Relaxed crystal structures

MnFe6Si (Cmmm), relaxed in r2SCAN:
{"group": "Cmmm", "cell": {"a": 7.136, "b": 10.218, "c": 10.198}, "sites": [["Mn", "4i", 0, 0.2441, 0], ["Mn", "4k", 0, 0, 0.248], ["Fe", "2a", 0, 0, 0], ["Fe", "2b", 0.5, 0, 0], ["Fe", "2c", 0.5, 0, 0.5], ["Fe", "2d", 0, 0, 0.5], ["Fe", "8n", 0, 0.2497, 0.253], ["Fe", "16r", 0.2442, 0.3757, 0.1268], ["Fe", "16r", 0.2462, 0.3748, 0.3762], ["Si", "4j", 0, 0.2448, 0.5], ["Si", "4l", 0, 0.5, 0.2491]]}

TcFe6Ge (Cmmm), relaxed in r2SCAN:
{"group": "Cmmm", "cell": {"a": 5.869, "b": 11.712, "c": 11.564}, "sites": [["Tc", "4i", 0, 0.2492, 0], ["Tc", "4k", 0, 0, 0.2515], ["Fe", "2a", 0, 0, 0], ["Fe", "2b", 0.5, 0, 0], ["Fe", "2c", 0.5, 0, 0.5], ["Fe", "2d", 0, 0, 0.5], ["Fe", "8n", 0, 0.2516, 0.2539], ["Fe", "16r", 0.2504, 0.3742, 0.1259], ["Fe", "16r", 0.2536, 0.3744, 0.377], ["Ge", "4j", 0, 0.2553, 0.5], ["Ge", "4l", 0, 0.5, 0.2501]]}

MnFe6Ge (Cmmm), relaxed in r2SCAN:
{"group": "Cmmm", "cell": {"a": 7.235, "b": 10.301, "c": 10.287}, "sites": [["Mn", "4i", 0, 0.2456, 0], ["Mn", "4k", 0, 0, 0.2467], ["Fe", "2a", 0, 0, 0], ["Fe", "2b", 0.5, 0, 0], ["Fe", "2c", 0.5, 0, 0.5], ["Fe", "2d", 0, 0, 0.5], ["Fe", "8n", 0, 0.249, 0.25], ["Fe", "16r", 0.2477, 0.3749, 0.1247], ["Fe", "16r", 0.249, 0.3753, 0.3742], ["Ge", "4j", 0, 0.2471, 0.5], ["Ge", "4l", 0, 0.5, 0.2481]]}

MnFe6Sn (Cmmm), relaxed in r2SCAN:
{"group": "Cmmm", "cell": {"a": 6.877, "b": 11.251, "c": 11.057}, "sites": [["Mn", "4i", 0, 0.2506, 0], ["Mn", "4k", 0, 0, 0.242], ["Fe", "2a", 0, 0, 0], ["Fe", "2b", 0.5, 0, 0], ["Fe", "2c", 0.5, 0, 0.5], ["Fe", "2d", 0, 0, 0.5], ["Fe", "8n", 0, 0.2493, 0.2467], ["Fe", "16r", 0.2537, 0.3722, 0.1204], ["Fe", "16r", 0.2633, 0.3785, 0.3708], ["Sn", "4j", 0, 0.2576, 0.5], ["Sn", "4l", 0, 0.5, 0.2471]]}

TcFe6Si (Cmmm), relaxed in r2SCAN:
{"group": "Cmmm", "cell": {"a": 5.788, "b": 11.628, "c": 11.421}, "sites": [["Tc", "4i", 0, 0.2485, 0], ["Tc", "4k", 0, 0, 0.2546], ["Fe", "2a", 0, 0, 0], ["Fe", "2b", 0.5, 0, 0], ["Fe", "2c", 0.5, 0, 0.5], ["Fe", "2d", 0, 0, 0.5], ["Fe", "8n", 0, 0.2517, 0.2567], ["Fe", "16r", 0.2474, 0.3756, 0.1285], ["Fe", "16r", 0.249, 0.3728, 0.3807], ["Si", "4j", 0, 0.2501, 0.5], ["Si", "4l", 0, 0.5, 0.2546]]}

Fe7Ge (Fm-3m), relaxed in r2SCAN:
{"group": "Fm-3m", "cell": {"a": 7.304}, "sites": [["Ge", "4a", 0, 0, 0], ["Fe", "4b", 0.5, 0.5, 0.5], ["Fe", "24d", 0, 0.25, 0.25]]}
